Relaxed point defects in Bi3Al5O12 (Ia-3d)

Each is one defect in a periodic cell, named by the atoms that it adds and removes. Nearby atoms may have rearranged, and its site needn't be the most stable one. Unless it was free, the lattice is the bulk crystal's, which may come from another functional.

O in place of one Al atom (Al19Bi12O49, charge -2, atomic moments summing to 0.9 μB), loosely relaxed in r2SCAN:
80
Lattice="6.1343 6.1343 -6.1343 6.1343 6.1343 6.1343 6.1343 -6.1343 -6.1343" pbc="T T T"
Al 12.266 0.019 -12.241
O 11.82 0.623 -10.468
Al 9.198 -3.051 -9.19
Al 10.744 -0.01 -9.204
O 13.5 2.572 -8.781
O 9.555 1.216 -8.63
Al 12.245 3.062 -7.66
O 8.637 3.445 -7.37
O 7.965 -0.438 -6.71
O 11.707 1.775 -6.562
O 12.855 4.318 -6.594
O 6.669 -4.304 -6.535
Al 9.243 -1.51 -6.142
Al 6.17 0.039 -6.062
Al 9.204 4.606 -6.149
Bi 15.342 4.618 -6.055
Bi 9.136 1.578 -6.045
O 6.79 1.84 -5.553
O 7.947 5.71 -5.556
O 14.042 6.525 -5.591
O 10.482 -0.413 -5.519
O 8.618 -2.571 -4.896
O 14.747 2.645 -4.885
O 9.703 3.487 -4.846
O 11.754 5.316 -4.696
Bi 6.093 -3.137 -4.568
Bi 12.318 2.947 -4.595
Al 6.116 3.11 -4.556
O 6.566 -0.576 -4.347
O 12.702 0.552 -4.341
O 9.394 7.529 -3.789
O 15.757 4.864 -3.656
O 8.799 1.26 -3.618
O 11.428 6.09 -3.638
O 4.837 2.511 -3.483
O 13.521 8.622 -3.472
O 7.372 3.613 -3.446
Al 9.151 -3.033 -3.092
Bi 4.543 0.02 -3.087
Al 7.663 -0.006 -3.094
Bi 7.892 6.123 -3.056
Al 15.314 9.201 -3.054
Bi 10.735 -0.026 -3.04
Al 9.163 3.051 -3.021
Bi 13.713 6.218 -2.89
O 13.522 3.615 -2.653
O 4.833 -2.554 -2.633
O 2.653 1.284 -2.58
O 10.999 2.493 -2.643
O 8.798 -1.243 -2.515
O 9.429 4.751 -2.336
O 6.55 0.57 -1.862
O 5.669 5.53 -1.772
O 12.143 6.96 -1.562
Al 12.253 3.091 -1.527
Bi 6.091 3.161 -1.536
Bi 12.198 9.121 -1.52
O 3.655 3.529 -1.283
O 9.761 8.771 -1.294
O 8.616 2.575 -1.224
O 4.312 -0.43 -0.669
O 7.94 6.555 -0.568
O 10.452 0.412 -0.547
O 11.681 4.382 -0.45
Al 6.179 0.007 -0.166
Bi 9.292 4.597 -0.149
Al 9.183 1.511 0.046
Al 6.126 6.103 -0.009
Al 9.202 7.67 -0.021
Bi 3.103 1.551 0.135
O 5.555 1.757 0.397
O 6.659 4.308 0.437
O 11.668 10.506 0.486
O 10.486 6.603 0.564
O 9.767 2.609 1.303
Al 6.118 3.012 1.533
O 4.856 3.605 2.637
O 8.768 4.86 2.606
Al 7.662 6.139 3.092
O 6.543 5.657 4.363

O in place of one Al atom (Al19Bi12O49, charge -4, atomic moments summing to 0.9 μB), loosely relaxed in r2SCAN:
80
Lattice="6.1343 6.1343 -6.1343 6.1343 6.1343 6.1343 6.1343 -6.1343 -6.1343" pbc="T T T"
O 11.796 0.662 -10.317
O 9.713 -1.262 -9.699
Al 9.224 -3.022 -9.181
Al 9.222 3.076 -9.174
Al 10.739 0.032 -9.082
O 13.482 2.494 -8.92
O 9.607 1.289 -8.602
Al 12.349 3.077 -7.707
O 8.739 3.53 -7.378
O 17.416 5.187 -6.981
O 6.837 -4.157 -6.631
O 7.984 -0.442 -6.621
O 11.828 1.835 -6.577
O 12.913 4.36 -6.591
Bi 15.445 4.643 -6.246
Al 9.254 -1.537 -6.086
Al 6.237 -0.001 -6.062
Al 9.331 4.589 -6.1
Al 12.27 6.19 -6.055
Bi 9.183 1.524 -5.994
O 6.934 1.719 -5.655
O 10.518 -0.423 -5.558
O 8.128 5.674 -5.446
O 13.986 6.61 -5.353
O 8.704 -2.744 -4.935
O 14.724 2.716 -4.799
O 9.82 3.476 -4.827
Bi 6.001 -3.325 -4.644
Bi 12.383 3.024 -4.61
Al 6.083 2.741 -4.491
O 12.755 0.75 -4.388
O 11.842 5.634 -4.299
O 6.649 -0.425 -4.175
O 8.812 1.374 -3.655
O 7.303 3.655 -3.573
O 9.594 7.38 -3.617
O 13.597 8.67 -3.462
Bi 7.669 6.055 -3.305
O 4.902 2.316 -3.232
Bi 13.8 6.219 -3.067
Bi 4.787 -0.055 -2.96
Al 9.234 3.103 -3.049
Al 10.74 6.183 -3.035
Al 7.848 0.101 -2.869
Bi 10.823 -0.03 -2.83
O 8.847 -1.332 -2.708
O 13.564 3.721 -2.669
O 4.889 -2.537 -2.648
O 11.013 2.576 -2.55
O 2.629 1.301 -2.536
O 9.634 4.888 -2.532
O 11.846 6.723 -1.758
O 6.618 0.612 -1.683
O 5.755 5.596 -1.716
Al 12.309 3.213 -1.541
Bi 12.289 9.429 -1.45
Bi 6.097 3.214 -1.44
O 8.435 2.919 -1.264
O 3.617 3.52 -1.268
O 9.49 8.859 -1.349
O 9.363 0.57 -1.237
O 4.442 -0.446 -0.554
O 11.736 4.427 -0.403
O 8.124 6.631 -0.393
Bi 2.845 1.519 -0.146
Al 8.868 1.684 -0.042
Bi 9.302 4.775 -0.012
Al 6.213 6.209 0.029
Al 9.474 7.866 0.106
O 5.655 1.896 0.451
O 6.738 4.436 0.543
O 10.973 9.28 0.53
O 10.608 6.593 0.649
O 9.754 2.568 1.213
Al 6.178 3.128 1.608
O 8.959 4.877 2.346
O 4.896 3.541 2.732
Al 7.831 6.172 2.813
Al 3.033 3.029 2.99
O 6.839 5.253 3.845

O in place of one Bi atom (Al20Bi11O49, charge -1), loosely relaxed in r2SCAN:
80
Lattice="6.1343 6.1343 -6.1343 6.1343 6.1343 6.1343 6.1343 -6.1343 -6.1343" pbc="T T T"
O 11.969 0.503 -10.243
Al 10.573 -0.003 -9.201
Al 15.315 3.061 -9.199
O 13.543 2.749 -8.781
O 9.572 1.265 -8.587
Al 12.275 3.103 -7.65
O 8.617 3.467 -7.397
O 7.923 -0.402 -6.721
O 11.748 1.801 -6.563
O 6.698 -4.351 -6.503
O 12.813 4.362 -6.505
Al 9.214 -1.531 -6.206
Bi 9.184 1.527 -6.141
Al 9.202 4.592 -6.148
Bi 15.32 4.611 -6.128
Al 12.25 6.143 -6.12
O 6.678 1.772 -5.762
O 10.525 -0.413 -5.745
O 7.958 5.726 -5.689
O 14.057 6.537 -5.548
O 8.626 -2.556 -4.877
O 14.752 2.667 -4.872
O 9.792 3.5 -4.864
Al 6.141 3.032 -4.618
Bi 12.228 3.087 -4.581
Bi 6.221 -2.943 -4.534
O 6.564 -0.585 -4.33
O 12.661 0.577 -4.307
O 11.762 5.576 -4.309
O 8.823 1.211 -3.695
O 15.705 4.868 -3.685
O 9.611 7.476 -3.713
O 4.849 2.484 -3.521
O 7.409 3.392 -3.489
O 13.503 8.633 -3.497
Bi 4.53 0 -3.067
Al 7.681 0 -3.067
Bi 10.733 -0.001 -3.073
Al 9.181 3.074 -3.07
Al 10.541 6.135 -3.068
Bi 13.645 6.135 -3.068
O 6.776 6.151 -3.054
O 4.848 -2.483 -2.613
O 10.997 2.449 -2.616
O 13.503 3.633 -2.638
O 2.637 1.264 -2.545
O 8.827 -1.209 -2.44
O 9.615 4.791 -2.423
O 5.833 5.625 -2.02
O 6.564 0.583 -1.805
O 11.762 6.693 -1.826
Bi 6.222 2.943 -1.601
Bi 12.226 9.181 -1.553
Al 12.262 3.036 -1.498
O 8.626 2.556 -1.257
O 3.648 3.532 -1.333
O 9.792 8.768 -1.272
O 4.335 -0.409 -0.564
O 10.527 0.414 -0.376
O 11.732 4.344 -0.423
O 7.957 6.543 -0.449
Bi 9.195 4.647 -0.18
Al 0.092 -0.046 -0.051
Al 12.25 6.126 -0.014
Al 6.226 6.18 0.05
Al 9.201 7.677 0.013
Al 9.215 1.531 0.073
Bi 3.059 1.486 0.179
O 5.597 1.791 0.423
O 6.696 4.351 0.37
O 11.749 10.466 0.426
O 10.469 6.544 0.563
O 9.779 2.61 1.332
Al 6.127 3.097 1.498
O 8.77 4.872 2.547
O 4.861 3.683 2.615
Al 9.19 3.079 3.059
Al 7.658 6.135 3.068
Al 9.191 9.191 3.074
O 6.524 5.559 4.305

O in place of one Bi atom (Al20Bi11O49, charge -3), loosely relaxed in r2SCAN:
80
Lattice="6.1343 6.1343 -6.1343 6.1343 6.1343 6.1343 6.1343 -6.1343 -6.1343" pbc="T T T"
O 11.79 0.723 -10.606
Al 10.85 0.027 -9.311
Al 15.299 3.033 -9.212
O 13.522 2.638 -8.787
O 9.618 1.273 -8.731
O 11.636 -0.175 -7.735
Al 12.284 3.088 -7.65
O 8.641 3.459 -7.414
O 7.976 -0.415 -6.745
O 6.737 -4.319 -6.596
O 11.688 1.892 -6.457
O 12.866 4.351 -6.529
Al 9.249 -1.536 -6.157
Al 9.206 4.596 -6.164
Bi 9.228 1.53 -6.133
Bi 15.376 4.622 -6.136
O 6.702 1.793 -5.808
O 7.97 5.724 -5.69
O 14.1 6.561 -5.556
O 10.468 -0.396 -5.497
O 8.656 -2.623 -4.886
O 14.806 2.706 -4.865
O 9.809 3.494 -4.89
Al 6.153 3.039 -4.652
Bi 6.123 -3.214 -4.557
Bi 12.252 3.159 -4.574
O 6.576 -0.494 -4.375
O 12.696 0.592 -4.271
O 11.813 5.55 -4.335
O 8.874 1.203 -3.679
O 15.789 4.904 -3.664
O 9.651 7.461 -3.714
O 7.462 3.307 -3.566
O 4.877 2.477 -3.542
O 13.527 8.665 -3.514
Bi 4.6 -0.009 -3.109
Al 7.699 -0.018 -3.106
Bi 10.75 -0.019 -3.057
Al 9.218 3.081 -3.095
Al 10.627 6.143 -3.089
Bi 13.837 6.142 -3.064
Al 3.109 3.083 -3.05
O 4.862 -2.52 -2.632
O 11.034 2.511 -2.649
O 13.577 3.67 -2.63
O 8.82 -1.259 -2.504
O 2.687 1.283 -2.549
O 9.651 4.816 -2.471
O 6.259 5.07 -2.548
O 6.599 0.498 -1.815
O 11.817 6.715 -1.843
Bi 6.227 3.011 -1.65
Bi 12.271 9.205 -1.588
Al 12.3 3.095 -1.53
O 8.657 2.61 -1.301
O 3.704 3.537 -1.301
O 9.779 8.782 -1.274
O 4.367 -0.446 -0.576
O 10.473 0.432 -0.605
O 11.715 4.368 -0.462
O 7.935 6.593 -0.414
Bi 9.222 4.682 -0.237
Al 0.066 0.02 0.009
Al 6.149 0.004 -0.004
Al 9.231 1.554 0.004
Al 12.276 6.125 -0.035
Al 9.202 7.698 0.018
Al 6.211 6.196 0.109
Bi 3.11 1.482 0.172
O 6.662 4.354 0.363
O 11.717 10.48 0.421
O 5.598 1.753 0.451
O 10.482 6.571 0.537
O 9.758 2.693 1.239
Al 6.133 3.079 1.481
O 4.881 3.646 2.619
O 8.796 4.884 2.551
Al 9.204 3.082 3.023
Al 7.694 6.15 3.1
O 6.574 5.547 4.337

O in place of one Bi atom (Al20Bi11O49, charge -5), loosely relaxed in r2SCAN:
80
Lattice="6.1343 6.1343 -6.1343 6.1343 6.1343 6.1343 6.1343 -6.1343 -6.1343" pbc="T T T"
O 11.785 0.764 -10.56
Al 9.18 -3.051 -9.169
Al 10.953 -0.129 -9.238
O 9.597 1.305 -8.802
O 13.529 2.638 -8.765
Al 12.327 3.175 -7.64
O 11.264 -0.128 -7.504
O 8.656 3.442 -7.421
O 8.01 -0.365 -6.729
O 6.728 -4.305 -6.552
Bi 9.584 1.394 -6.493
O 12.863 4.431 -6.518
O 11.817 1.981 -6.429
Al 9.228 -1.547 -6.117
Al 6.149 0.083 -6.137
Al 9.196 4.55 -6.131
Bi 15.359 4.635 -6.129
O 6.541 1.915 -5.775
O 7.941 5.661 -5.628
O 14.072 6.609 -5.523
O 10.422 -0.492 -5.29
O 8.619 -2.654 -4.872
O 14.783 2.695 -4.869
O 9.854 3.466 -4.878
Bi 6.099 -3.226 -4.513
Bi 12.203 3.208 -4.526
Al 6.117 3.269 -4.526
O 6.594 -0.376 -4.36
O 12.684 0.603 -4.289
O 11.793 5.594 -4.317
O 15.653 4.92 -3.68
O 9.604 7.43 -3.69
O 9.037 1.145 -3.574
O 13.539 8.672 -3.555
O 4.811 2.4 -3.505
O 7.523 2.968 -3.514
O 5.921 4.651 -3.313
Bi 4.618 0.11 -3.151
Bi 10.741 -0.127 -3.076
Al 7.717 0.085 -3.08
Al 9.265 2.981 -3.078
Al 10.602 6.135 -3.059
Bi 13.828 6.2 -3.116
Al 9.162 9.157 -3.071
O 4.866 -2.539 -2.599
O 11.075 2.537 -2.611
O 13.56 3.685 -2.596
O 8.774 -1.261 -2.503
O 2.648 1.295 -2.545
O 9.622 4.791 -2.481
O 6.575 0.565 -1.799
O 11.768 6.721 -1.806
Bi 6.183 3.21 -1.738
Al 12.31 3.119 -1.485
Bi 12.284 9.192 -1.497
O 3.636 3.506 -1.274
O 9.757 8.784 -1.263
O 8.715 2.629 -1.247
O 4.337 -0.45 -0.535
O 10.457 0.444 -0.535
O 7.924 6.571 -0.47
O 11.738 4.409 -0.426
Bi 9.238 4.656 -0.22
Al 0.05 0.035 0.018
Al 6.12 0.059 -0.012
Al 9.232 1.568 0.046
Al 9.171 7.692 0.013
Al 6.208 6.165 0.083
Bi 3.101 1.457 0.187
O 11.636 10.508 0.298
O 5.538 1.779 0.445
O 6.688 4.377 0.419
O 10.446 6.578 0.574
O 9.779 2.736 1.249
Al 6.114 3.078 1.486
O 8.791 4.907 2.529
O 4.839 3.586 2.617
Al 9.187 3.134 3.007
Al 7.681 6.156 3.089
O 6.646 5.578 4.376

O in place of one Bi atom (Al20Bi11O49, charge -2, atomic moments summing to 0.9 μB), loosely relaxed in r2SCAN:
80
Lattice="6.1343 6.1343 -6.1343 6.1343 6.1343 6.1343 6.1343 -6.1343 -6.1343" pbc="T T T"
O 11.808 0.697 -10.583
Al 10.801 0.054 -9.324
Al 15.3 3.037 -9.222
O 13.526 2.637 -8.791
O 9.608 1.278 -8.716
O 11.694 -0.177 -7.784
Al 12.286 3.089 -7.657
O 8.638 3.462 -7.415
O 7.976 -0.416 -6.742
O 6.743 -4.327 -6.59
O 11.705 1.886 -6.465
O 12.855 4.363 -6.543
Al 9.255 -1.536 -6.159
Al 9.213 4.597 -6.17
Bi 9.211 1.527 -6.133
Bi 15.374 4.619 -6.139
Al 6.192 6.142 -6.116
O 6.703 1.788 -5.8
O 7.967 5.718 -5.692
O 14.092 6.552 -5.556
O 10.484 -0.39 -5.535
O 8.647 -2.616 -4.891
O 14.82 2.704 -4.857
O 9.813 3.499 -4.888
Al 6.154 3.029 -4.644
Bi 12.248 3.153 -4.577
Bi 6.124 -3.207 -4.548
O 6.571 -0.505 -4.364
O 12.696 0.592 -4.272
O 11.81 5.583 -4.346
O 8.88 1.205 -3.691
O 15.795 4.897 -3.654
O 9.665 7.472 -3.735
O 4.898 2.471 -3.498
O 7.459 3.287 -3.541
O 13.519 8.663 -3.523
Bi 4.576 -0.03 -3.111
Al 7.702 -0.006 -3.115
Al 9.224 3.081 -3.1
Al 10.616 6.148 -3.092
Bi 13.809 6.138 -3.055
Bi 10.747 -0.02 -3.049
Al 3.112 3.083 -3.043
O 4.859 -2.519 -2.634
O 11.027 2.513 -2.641
O 13.578 3.665 -2.626
O 8.812 -1.251 -2.5
O 2.684 1.28 -2.539
O 9.643 4.816 -2.471
O 6.296 5.035 -2.48
O 6.609 0.572 -1.819
O 11.812 6.705 -1.84
Bi 6.258 2.944 -1.627
Bi 12.267 9.199 -1.586
Al 12.299 3.092 -1.524
O 8.611 2.601 -1.294
O 3.734 3.534 -1.299
O 9.78 8.783 -1.281
O 4.369 -0.431 -0.58
O 10.47 0.436 -0.597
O 11.715 4.364 -0.455
O 7.942 6.591 -0.407
Bi 9.235 4.692 -0.238
Al 6.151 -0.002 -0.005
Al 9.219 1.548 0.015
Al 12.28 6.119 -0.026
Al 9.208 7.701 0.016
Al 6.214 6.209 0.113
Bi 3.053 1.478 0.152
O 6.657 4.349 0.322
O 5.64 1.804 0.366
O 11.713 10.468 0.431
O 10.483 6.57 0.547
O 9.758 2.685 1.243
Al 6.137 3.102 1.479
O 8.786 4.886 2.546
O 4.882 3.662 2.609
Al 9.196 3.081 3.025
Al 7.686 6.151 3.107
O 6.563 5.548 4.341

O in place of one Bi atom (Al20Bi11O49, charge -4, atomic moments summing to 0.9 μB), loosely relaxed in r2SCAN:
80
Lattice="6.1343 6.1343 -6.1343 6.1343 6.1343 6.1343 6.1343 -6.1343 -6.1343" pbc="T T T"
O 11.812 0.734 -10.561
Al 9.185 -3.068 -9.173
Al 11.007 -0.157 -9.243
Al 15.298 3.042 -9.207
O 9.625 1.297 -8.791
O 13.532 2.649 -8.771
Al 12.321 3.173 -7.651
O 11.303 -0.193 -7.52
O 8.656 3.444 -7.425
O 8.012 -0.37 -6.738
O 6.729 -4.315 -6.558
Bi 9.567 1.417 -6.502
O 12.855 4.427 -6.523
O 11.806 1.967 -6.45
Al 9.231 -1.544 -6.115
Al 6.154 0.063 -6.129
Al 9.204 4.548 -6.137
Bi 15.366 4.64 -6.132
O 6.543 1.893 -5.75
O 7.929 5.653 -5.67
O 14.073 6.608 -5.531
O 10.398 -0.455 -5.294
O 8.623 -2.651 -4.874
O 14.786 2.696 -4.868
O 9.88 3.484 -4.871
Bi 12.219 3.212 -4.552
Bi 6.094 -3.229 -4.521
Al 6.059 3.216 -4.548
O 6.582 -0.412 -4.35
O 12.665 0.589 -4.295
O 11.811 5.599 -4.318
O 15.724 4.896 -3.666
O 9.634 7.455 -3.692
O 8.902 1.244 -3.554
O 7.566 3.064 -3.583
O 4.809 2.375 -3.494
O 13.535 8.653 -3.54
O 6.033 4.581 -3.301
Bi 10.73 -0.065 -3.078
Bi 4.598 0.076 -3.14
Al 7.683 0.054 -3.061
Al 10.628 6.157 -3.06
Bi 13.856 6.18 -3.112
Al 9.325 3.05 -3.049
O 4.862 -2.53 -2.609
O 11.084 2.54 -2.611
O 13.581 3.686 -2.593
O 8.782 -1.243 -2.501
O 2.636 1.281 -2.536
O 9.641 4.821 -2.473
O 6.556 0.582 -1.792
O 11.8 6.732 -1.806
Bi 6.094 3.16 -1.622
Al 12.325 3.121 -1.485
Bi 12.27 9.164 -1.496
O 8.686 2.655 -1.26
O 3.68 3.498 -1.266
O 9.765 8.787 -1.264
O 4.336 -0.439 -0.53
O 10.452 0.452 -0.544
O 7.925 6.569 -0.46
O 11.739 4.405 -0.43
Bi 9.242 4.665 -0.207
Al 0.035 0.027 0.008
Al 6.117 0.057 -0.001
Al 9.218 1.578 0.027
Al 9.172 7.695 0.011
Al 6.206 6.169 0.073
Bi 3.068 1.443 0.194
O 11.62 10.495 0.306
O 5.545 1.799 0.445
O 6.653 4.36 0.404
O 10.445 6.571 0.565
O 9.774 2.725 1.247
Al 6.111 3.085 1.517
O 8.768 4.898 2.525
O 4.848 3.65 2.638
Al 9.185 3.124 3.004
Al 7.663 6.151 3.084
O 6.564 5.582 4.336

Al in place of one O atom (Al21Bi12O47, charge +1), loosely relaxed in r2SCAN:
80
Lattice="6.1343 6.1343 -6.1343 6.1343 6.1343 6.1343 6.1343 -6.1343 -6.1343" pbc="T T T"
Al 9.216 3.027 -9.177
Al 10.704 -0.065 -9.148
O 10.954 3.487 -8.652
O 9.557 1.185 -8.565
O 13.608 2.431 -8.632
Al 12.254 2.985 -7.569
O 8.623 3.465 -7.41
O 7.951 -0.441 -6.697
O 6.517 -4.515 -6.498
O 11.689 1.717 -6.494
O 12.833 4.275 -6.501
Al 9.219 -1.562 -6.158
Bi 9.202 1.529 -6.155
Al 9.241 4.561 -6.154
Bi 15.323 4.546 -6.077
Al 12.237 6.058 -6.119
O 6.764 1.926 -5.907
O 7.953 5.652 -5.604
O 10.485 -0.477 -5.526
O 13.981 6.471 -5.535
Al 5.206 -4.577 -5.058
O 8.715 -2.671 -4.853
O 14.756 2.642 -4.888
O 9.796 3.48 -4.862
Al 6.158 3.037 -4.651
Bi 12.213 3.057 -4.508
O 6.569 0.131 -4.386
O 12.729 0.512 -4.375
O 11.806 5.489 -4.301
Bi 6.481 -2.497 -4.188
O 8.895 1.276 -3.603
O 15.731 4.802 -3.622
O 9.613 7.384 -3.645
O 4.863 2.457 -3.547
O 7.389 3.604 -3.507
O 13.549 8.585 -3.521
Bi 10.734 -0.104 -3.249
Bi 4.674 0.111 -3.119
Al 9.207 3.069 -3.056
Al 10.695 6.095 -3.057
Bi 7.58 6.18 -3.106
Al 7.699 0.078 -3.043
Bi 13.777 6.063 -3.036
Al 9.268 9.177 -3.023
O 10.986 2.587 -2.561
O 13.532 3.566 -2.561
O 8.824 -1.241 -2.518
O 2.658 1.227 -2.543
O 9.544 4.881 -2.465
O 5.704 5.503 -1.77
O 11.83 6.697 -1.823
O 6.565 0.545 -1.748
Bi 6.157 3.067 -1.557
Bi 12.29 9.148 -1.61
Al 12.257 3.05 -1.411
O 8.544 2.623 -1.283
O 3.651 3.441 -1.266
O 9.805 8.781 -1.261
O 7.954 6.49 -0.605
O 4.337 -0.422 -0.537
O 10.481 0.494 -0.256
O 11.76 4.378 -0.318
Al 8.984 1.485 -0.039
Bi 9.27 4.623 -0.016
Al 6.167 6.09 0.003
Al 12.273 6.229 -0.037
Al 9.169 7.664 -0.034
Bi 3.174 1.506 0.067
O 5.521 1.755 0.438
O 6.721 4.285 0.394
O 11.725 10.477 0.385
O 10.439 6.567 0.523
O 9.745 2.456 1.264
Al 6.146 3.033 1.506
O 8.852 4.796 2.414
O 4.861 3.635 2.577
Al 7.747 6.072 2.964
Al 9.181 9.15 3.081
O 6.632 5.439 4.182
Al 6.338 5.885 5.857

Al in place of one O atom (Al21Bi12O47, charge +3), loosely relaxed in r2SCAN:
80
Lattice="6.1343 6.1343 -6.1343 6.1343 6.1343 6.1343 6.1343 -6.1343 -6.1343" pbc="T T T"
Al 9.226 3.046 -9.18
Al 10.686 -0.04 -9.104
O 13.602 2.563 -8.721
O 9.568 1.238 -8.568
Al 12.268 3.037 -7.628
O 8.706 3.49 -7.408
O 7.943 -0.429 -6.707
O 11.7 1.765 -6.551
O 12.846 4.306 -6.527
Al 6.575 5.814 -6.421
Al 9.228 -1.518 -6.159
Bi 9.195 1.555 -6.143
Al 9.331 4.559 -6.148
Bi 15.25 4.572 -6.123
Al 12.248 6.08 -6.108
O 6.704 1.79 -5.715
O 8.093 5.676 -5.566
O 10.493 -0.436 -5.524
O 13.927 6.501 -5.479
O 14.757 2.622 -4.86
O 9.817 3.468 -4.852
O 8.68 -2.586 -4.823
Al 6.146 3.088 -4.63
Bi 12.25 3.039 -4.533
Bi 6.469 -2.681 -4.435
O 12.717 0.565 -4.381
O 6.657 -0.532 -4.308
O 11.79 5.509 -4.312
O 8.813 1.28 -3.63
O 15.714 4.832 -3.573
O 9.624 7.411 -3.623
O 4.871 2.499 -3.525
O 7.388 3.686 -3.51
O 13.553 8.629 -3.495
Bi 10.742 -0.043 -3.193
Al 9.184 3.074 -3.08
Bi 7.659 6.137 -3.064
Al 10.718 6.116 -3.055
Bi 4.597 0.074 -3.047
Al 7.721 0.064 -2.987
Al 3.047 3.024 -3.044
Bi 13.784 6.074 -3.048
Al 9.266 9.21 -2.996
O 4.923 -2.516 -2.671
O 10.953 2.516 -2.596
O 8.811 -1.246 -2.464
O 2.686 1.205 -2.519
O 13.522 3.5 -2.547
O 9.534 4.911 -2.49
O 5.724 5.532 -1.779
O 11.82 6.707 -1.788
O 6.599 0.597 -1.744
Bi 6.122 3.121 -1.581
Bi 12.25 9.066 -1.578
Al 12.214 2.985 -1.459
O 8.489 2.712 -1.313
O 3.66 3.458 -1.241
O 9.823 8.78 -1.235
O 4.383 -0.394 -0.589
O 7.985 6.519 -0.621
O 10.224 0.485 -0.439
O 11.757 4.315 -0.365
O 12.505 1.567 -0.259
Al 8.827 1.537 -0.095
Bi 9.23 4.619 0.004
Al 6.159 6.132 -0.004
Al 12.282 6.153 -0.022
Al 9.226 7.658 0.014
Bi 3.29 1.54 0.121
O 6.739 4.334 0.421
O 11.807 10.538 0.377
O 5.515 1.798 0.467
O 10.487 6.532 0.584
Al 11.085 1.268 0.935
O 9.752 2.445 1.209
Al 6.155 3.087 1.535
O 8.875 4.827 2.414
O 4.88 3.635 2.652
Al 7.741 6.095 2.94
O 6.655 5.455 4.163

Al in place of one O atom (Al21Bi12O47, charge +5), loosely relaxed in r2SCAN:
80
Lattice="6.1343 6.1343 -6.1343 6.1343 6.1343 6.1343 6.1343 -6.1343 -6.1343" pbc="T T T"
O 11.542 0.155 -10.116
Al 10.763 -1.146 -9.097
O 13.565 2.558 -8.716
O 9.796 -2.323 -7.583
Al 12.216 3.03 -7.633
O 8.747 3.448 -7.436
O 7.895 -0.361 -6.641
O 11.657 1.729 -6.597
O 12.795 4.302 -6.518
Al 9.196 -1.46 -6.173
Al 9.325 4.543 -6.161
Al 6.117 0.046 -6.117
Bi 15.135 4.577 -6.15
Al 12.227 6.072 -6.088
Bi 9.105 1.546 -5.927
O 6.685 1.82 -5.625
O 8.146 5.738 -5.584
O 10.452 -0.408 -5.463
O 13.858 6.511 -5.429
O 8.664 -2.578 -4.866
O 14.685 2.597 -4.854
O 9.796 3.488 -4.829
Al 6.233 3.22 -4.64
Bi 6.468 -2.673 -4.467
Bi 12.216 2.981 -4.533
O 12.663 0.611 -4.375
O 6.618 -0.536 -4.276
O 11.83 5.534 -4.22
O 15.331 4.877 -3.75
O 9.63 7.434 -3.675
O 8.774 1.302 -3.644
O 4.86 3.185 -3.533
O 7.449 3.721 -3.463
O 13.596 8.696 -3.484
Bi 10.754 -0.073 -3.124
Al 15.135 3.064 -3.067
Bi 13.667 6.167 -3.087
Bi 4.593 0.001 -2.973
Al 7.711 0.054 -2.98
Al 9.192 3.112 -3.038
Al 10.665 6.134 -3.012
Al 9.244 9.213 -2.993
Bi 7.544 6.174 -2.948
O 4.861 -2.458 -2.674
O 10.905 2.479 -2.574
O 8.782 -1.261 -2.484
O 2.732 1.299 -2.52
O 13.411 3.504 -2.522
O 9.556 4.906 -2.393
O 6.615 0.578 -1.713
O 5.809 5.373 -1.683
O 11.762 6.713 -1.742
Bi 6.234 3.029 -1.464
Bi 12.181 9.064 -1.526
Al 12.133 2.981 -1.425
O 8.486 2.715 -1.25
O 9.817 8.761 -1.241
O 4.381 -0.393 -0.567
O 7.981 6.515 -0.572
O 10.11 0.495 -0.414
Al 0.488 -0.278 -0.29
O 11.722 4.324 -0.33
O 12.416 1.566 -0.179
Bi 9.268 4.686 -0.056
Al 8.766 1.56 0.007
Al 6.113 6.109 0.023
Al 9.215 7.676 0.034
Bi 3.294 1.534 0.189
O 11.893 10.539 0.253
O 5.517 1.797 0.528
O 6.742 4.316 0.468
O 10.482 6.573 0.633
Al 10.993 1.207 0.934
O 9.729 2.356 1.396
Al 6.14 3.111 1.59
O 8.878 4.983 2.424
O 4.864 3.657 2.691
Al 7.733 6.239 2.936
Al 9.136 3.313 3.035
O 6.688 5.549 4.151
